Relaxed structures from a DFT study of a free-standing (110) film of 8 cation layers cut from tetragonal (P42/nmc) ZrO2; indexed on a 3.6 × 3.6 × 5.2 Å cell, with 2 H2O taken up on each face per 26 Å² cell

They can include metastable forms, forms that only their symmetry keeps from distorting, and reference structures, such as a clean host or a free molecule. Many lattices were held, and may come from another functional. Learned potentials proposed many of the starting structures, and made any amorphous part.

A film (8 H, 36 O and 16 Zr atoms), relaxed in r2SCAN+rVV10:
60
Lattice="5.0837 0 0 0 5.2038 0 0 0 35.9" pbc="T T F"
H 1.226 1.23 6.993
H 1.316 3.832 6.994
H 2.809 2.411 7.72
H 4.817 5.012 7.721
O 0.945 0.866 7.837
O 1.597 3.468 7.837
O 3.474 1.71 7.936
O 4.152 4.312 7.936
Zr 2.58 0.003 9.053
Zr 5.046 2.605 9.053
O 3.902 1.044 10.325
O 1.353 1.539 10.268
O 3.724 3.646 10.326
O 1.19 4.141 10.269
Zr 2.532 2.571 11.596
Zr 0.009 5.172 11.595
O 1.26 1.022 12.857
O 3.793 1.542 12.878
O 1.281 3.624 12.857
O 3.832 4.144 12.879
Zr 5.077 2.589 14.134
Zr 2.546 5.191 14.134
O 3.815 1.023 15.409
O 1.274 1.55 15.402
O 3.808 3.624 15.409
O 1.266 4.152 15.402
Zr 2.54 2.587 16.679
Zr 5.083 5.188 16.679
O 3.811 1.549 17.95
O 1.269 3.625 17.95
O 3.811 4.151 17.95
O 1.269 1.023 17.95
Zr 5.083 2.585 19.221
Zr 2.539 5.187 19.221
O 3.807 1.02 20.491
O 1.265 1.549 20.498
O 3.813 3.622 20.49
O 1.273 4.15 20.498
Zr 2.546 2.586 21.766
Zr 5.076 5.188 21.766
O 1.279 1.018 23.043
O 3.83 1.539 23.022
O 1.258 3.62 23.042
O 3.792 4.141 23.022
Zr 0.008 2.567 24.305
Zr 2.53 5.168 24.304
O 3.722 1.04 25.574
O 1.187 1.535 25.632
O 3.899 3.642 25.574
O 1.35 4.137 25.631
Zr 5.043 0 26.846
Zr 2.578 2.601 26.847
O 4.149 1.706 27.964
O 3.471 4.309 27.964
O 1.594 0.861 28.063
O 0.942 3.463 28.062
H 4.815 2.407 28.179
H 2.806 5.009 28.179
H 1.313 1.226 28.907
H 1.223 3.828 28.906
